Relaxed structures: Cmc21 Bi2SiO5(100) on P63mc GaN(11-20)

1 cell of Bi2SiO5(100) on 1 of GaN(11-20), with [001] along [0001]; the film is strained by +0.8% and −2.4% in the plane and +0.5% along its normal. The learned potential PET-MAD placed the film on the substrate, for up to three pairs of terminations. DFT then relaxed up to 6 Å on each side of the interface, with the rest of the substrate held and the rest of the film rigid, and the same atoms of each slab alone.

The interface (12 Bi, 24 Ga, 24 N, 30 O and 6 Si atoms), relaxed in r2SCAN+rVV10:
96
Lattice="5.1828 0 0 0 5.512 0 0 0 56" pbc="T T F"
N 3.25 0.934 7.5
N 0.658 4.575 7.501
Ga 5.057 0.725 7.728
Ga 2.465 4.783 7.726
Ga 2.592 1.857 9.049
Ga 5.181 3.653 9.048
N 0.642 1.835 9.087
N 3.233 3.675 9.087
N 3.223 0.927 10.676
Ga 5.177 0.911 10.704
N 0.632 4.583 10.676
Ga 2.586 4.6 10.704
N 0.639 1.837 12.271
Ga 2.591 1.837 12.271
Ga 0 3.675 12.271
N 3.23 3.675 12.271
Ga 0 0.919 13.862
N 3.23 0.919 13.862
N 0.639 4.593 13.862
Ga 2.591 4.593 13.862
N 0.639 1.837 15.453
Ga 2.591 1.837 15.453
Ga 0 3.675 15.453
N 3.23 3.675 15.453
Ga 0 0.919 17.045
N 3.23 0.919 17.045
N 0.639 4.593 17.045
Ga 2.591 4.593 17.045
N 0.639 1.837 18.636
Ga 2.591 1.837 18.636
Ga 0 3.675 18.636
N 3.23 3.675 18.636
Ga 0 0.922 20.228
N 3.232 0.912 20.214
N 0.641 4.6 20.214
Ga 2.592 4.59 20.227
N 0.638 1.847 21.819
Ga 2.589 1.83 21.792
N 3.229 3.666 21.819
Ga 5.181 3.682 21.793
Ga 0 0.941 23.431
N 3.236 0.888 23.361
N 0.644 4.625 23.361
Ga 2.591 4.572 23.431
Ga 2.557 1.809 24.895
Ga 5.148 3.704 24.895
N 0.644 1.906 25.015
N 3.235 3.607 25.015
O 3.169 0.724 26.32
O 0.578 4.789 26.321
Bi 5.16 1.147 27.17
Bi 2.568 4.366 27.169
O 1.784 0.672 28.615
O 4.375 4.843 28.616
O 3.489 2.561 29.561
O 0.898 2.953 29.561
Si 2.048 1.762 29.767
Si 4.639 3.752 29.767
O 2.028 1.163 31.264
O 4.619 4.351 31.264
Bi 4.42 1.22 32.273
Bi 1.83 4.292 32.275
O 0.613 0.045 33.572
O 3.204 2.713 33.571
O 0.612 2.799 33.572
O 3.204 5.47 33.573
Bi 1.83 1.534 34.869
Bi 4.421 3.977 34.87
O 4.73 1.796 35.981
O 2.138 3.72 35.976
O 3.193 0.169 37.376
Si 4.612 1.004 37.376
Si 2.021 4.509 37.373
O 0.601 5.344 37.375
O 4.73 1.797 38.77
O 2.138 3.713 38.765
Bi 1.83 1.536 39.878
Bi 4.42 3.975 39.877
O 0.612 0.043 41.175
O 3.204 2.713 41.176
O 0.613 2.801 41.175
O 3.204 5.469 41.174
Bi 4.421 1.221 42.473
Bi 1.83 4.29 42.472
O 2.051 1.235 43.474
O 4.642 4.289 43.474
Si 1.981 1.77 44.995
Si 4.572 3.751 44.994
O 0.534 2.552 45.237
O 3.125 2.97 45.239
O 2.257 0.603 46.071
O 4.849 4.921 46.067
Bi 4.242 1.026 47.542
Bi 1.649 4.494 47.544
O 0.85 0.603 48.492
O 3.442 4.918 48.49

The strained slab of Cmc21 Bi2SiO5(100) alone (12 Bi, 30 O and 6 Si atoms), relaxed in r2SCAN+rVV10:
48
Lattice="5.1828 0 0 0 5.512 0 0 0 35.84" pbc="T T F"
O 3.17 0.614 6.821
O 0.58 4.899 6.821
Bi 4.987 1.03 7.737
Bi 2.396 4.482 7.737
O 1.759 0.586 9.229
O 4.35 4.926 9.23
O 3.473 2.568 10.052
O 0.881 2.944 10.053
Si 2.038 1.76 10.299
Si 4.629 3.752 10.3
O 2.025 1.222 11.821
O 4.616 4.288 11.823
Bi 4.406 1.217 12.819
Bi 1.816 4.289 12.821
O 0.599 0.042 14.118
O 3.19 2.71 14.117
O 0.598 2.796 14.117
O 3.19 5.467 14.119
Bi 1.816 1.531 15.415
Bi 4.407 3.974 15.416
O 4.716 1.793 16.527
O 2.123 3.717 16.522
O 3.179 0.166 17.922
Si 4.598 1.001 17.921
Si 2.007 4.506 17.918
O 0.587 5.341 17.921
O 4.716 1.794 19.315
O 2.124 3.711 19.311
Bi 1.816 1.533 20.424
Bi 4.406 3.973 20.422
O 0.598 0.04 21.721
O 3.19 2.711 21.722
O 0.599 2.798 21.721
O 3.19 5.466 21.72
Bi 4.407 1.218 23.019
Bi 1.816 4.287 23.018
O 2.037 1.232 24.02
O 4.628 4.286 24.02
Si 1.967 1.768 25.541
Si 4.558 3.748 25.54
O 0.52 2.549 25.783
O 3.111 2.967 25.785
O 2.243 0.6 26.616
O 4.835 4.919 26.613
Bi 4.228 1.024 28.088
Bi 1.635 4.491 28.089
O 0.836 0.6 29.038
O 3.428 4.915 29.036
